Relaxed surfaces of In3Te2 (R-3m)

Miller indices refer to the conventional cell with roughly a = 4.4 Å, c = 28.1 Å. A slab's termination, or an adsorbate's site, needn't be the most stable one. Unless it was free, the lattice is the bulk crystal's, which may come from another functional.

A (01-15) slab (15 In and 10 Te atoms), relaxed in r2SCAN+rVV10:
25
Lattice="4.342 0 0 2.171 11.1578 0 0 0 26.88" pbc="T T F"
Te 4.348 0.367 7.052
Te 4.348 5.104 7.121
In 2.174 2.7 7.211
In 4.348 9.453 7.305
In 2.176 7.127 7.505
In 4.344 0.605 10.127
In 4.342 5.043 10.142
Te 2.173 2.888 10.329
Te 4.341 9.475 10.325
In 2.173 7.337 10.496
In 2.17 2.934 13.419
Te 2.17 7.336 13.423
In 4.342 9.643 13.44
Te 4.343 0.793 13.457
In 4.343 5.194 13.461
In 4.34 0.791 16.384
Te 4.34 5.241 16.551
Te 4.343 9.81 16.555
In 2.171 3.085 16.738
In 2.169 7.523 16.753
In 4.337 1.001 19.375
In 4.336 9.833 19.575
In 4.339 5.428 19.668
Te 2.165 3.024 19.759
Te 2.165 7.761 19.828

A (01-18) slab (36 In and 24 Te atoms), relaxed in r2SCAN+rVV10:
60
Lattice="8.684 0 0 0 13.6297 0 0 0 29.6211" pbc="T T F"
In 0 0.075 7.209
Te 2.161 2.325 7.677
Te 6.523 2.325 7.677
In 0 4.151 8.459
In 4.342 4.218 8.479
In 2.131 6.525 8.788
In 6.553 6.525 8.788
Te 4.342 8.611 9.016
Te 0 8.657 9.002
In 2.196 10.816 9.727
In 6.488 10.816 9.727
Te 4.342 13.122 10.196
Te 0 13.117 10.29
In 2.2 1.574 10.56
In 6.484 1.574 10.56
In 0 3.716 11.42
In 4.342 3.727 11.445
Te 2.163 5.852 11.738
Te 6.521 5.852 11.738
In 0 8.136 12.061
In 4.342 8.113 12.057
Te 2.178 10.32 12.796
Te 6.506 10.32 12.796
In 4.342 12.445 13.123
In 0 12.406 13.246
In 2.189 0.99 13.819
In 6.495 0.99 13.819
Te 0 3.073 14.273
Te 4.342 3.102 14.297
In 2.154 5.33 14.811
In 6.53 5.33 14.811
Te 0 7.588 15.348
Te 4.342 7.558 15.324
In 2.189 9.671 15.802
In 6.495 9.671 15.802
In 0 11.885 16.375
In 4.342 11.845 16.498
Te 2.178 0.341 16.825
Te 6.506 0.341 16.825
In 0 2.525 17.56
In 4.342 2.547 17.564
Te 2.163 4.808 17.883
Te 6.521 4.808 17.883
In 0 6.944 18.201
In 4.342 6.934 18.176
In 2.2 9.087 19.061
In 6.484 9.087 19.061
Te 0 11.173 19.331
Te 4.342 11.168 19.425
In 2.196 13.474 19.894
In 6.488 13.474 19.894
Te 0 2.003 20.619
Te 4.342 2.05 20.605
In 2.131 4.135 20.834
In 6.553 4.135 20.834
In 4.342 6.442 21.142
In 0 6.51 21.162
Te 2.161 8.336 21.944
Te 6.523 8.336 21.944
In 0 10.585 22.412

A (0001) slab (12 In and 8 Te atoms), relaxed in r2SCAN+rVV10:
20
Lattice="4.342 0 0 0 7.5206 0 0 0 32.8028" pbc="T T F"
In 0 7.498 7.269
Te 2.171 1.244 9.137
Te 0 4.968 9.113
In 2.171 6.203 10.684
In 0 2.521 10.832
In 0 7.461 12.699
In 2.171 3.812 12.781
Te 2.171 1.237 14.452
Te 0 5.021 14.524
In 0 2.463 16.367
In 2.171 6.311 16.436
Te 2.171 3.753 18.279
Te 0 0.017 18.351
In 0 4.962 20.022
In 2.171 1.313 20.104
In 2.171 6.253 21.97
In 0 2.571 22.118
Te 0 0.01 23.666
Te 2.171 3.806 23.69
In 2.171 1.276 25.534

A (01-12) slab (12 In and 8 Te atoms), relaxed in r2SCAN+rVV10:
20
Lattice="4.342 0 0 0 9.5657 0 0 0 28.1492" pbc="T T F"
In 0 2.29 7.39
Te 2.171 0.177 7.851
In 0 7.625 8.702
Te 2.171 5.347 9.277
In 0 3.501 10.223
In 2.171 1.206 10.647
Te 0 8.728 11.579
In 2.171 6.553 12.096
Te 0 4.45 13.013
In 2.171 2.401 13.684
In 0 0.267 14.465
Te 2.171 7.784 15.136
In 0 5.68 16.053
Te 2.171 3.506 16.57
In 0 1.462 17.502
In 2.171 8.732 17.926
Te 0 6.887 18.872
In 2.171 4.609 19.447
Te 0 2.491 20.298
In 2.171 0.378 20.76
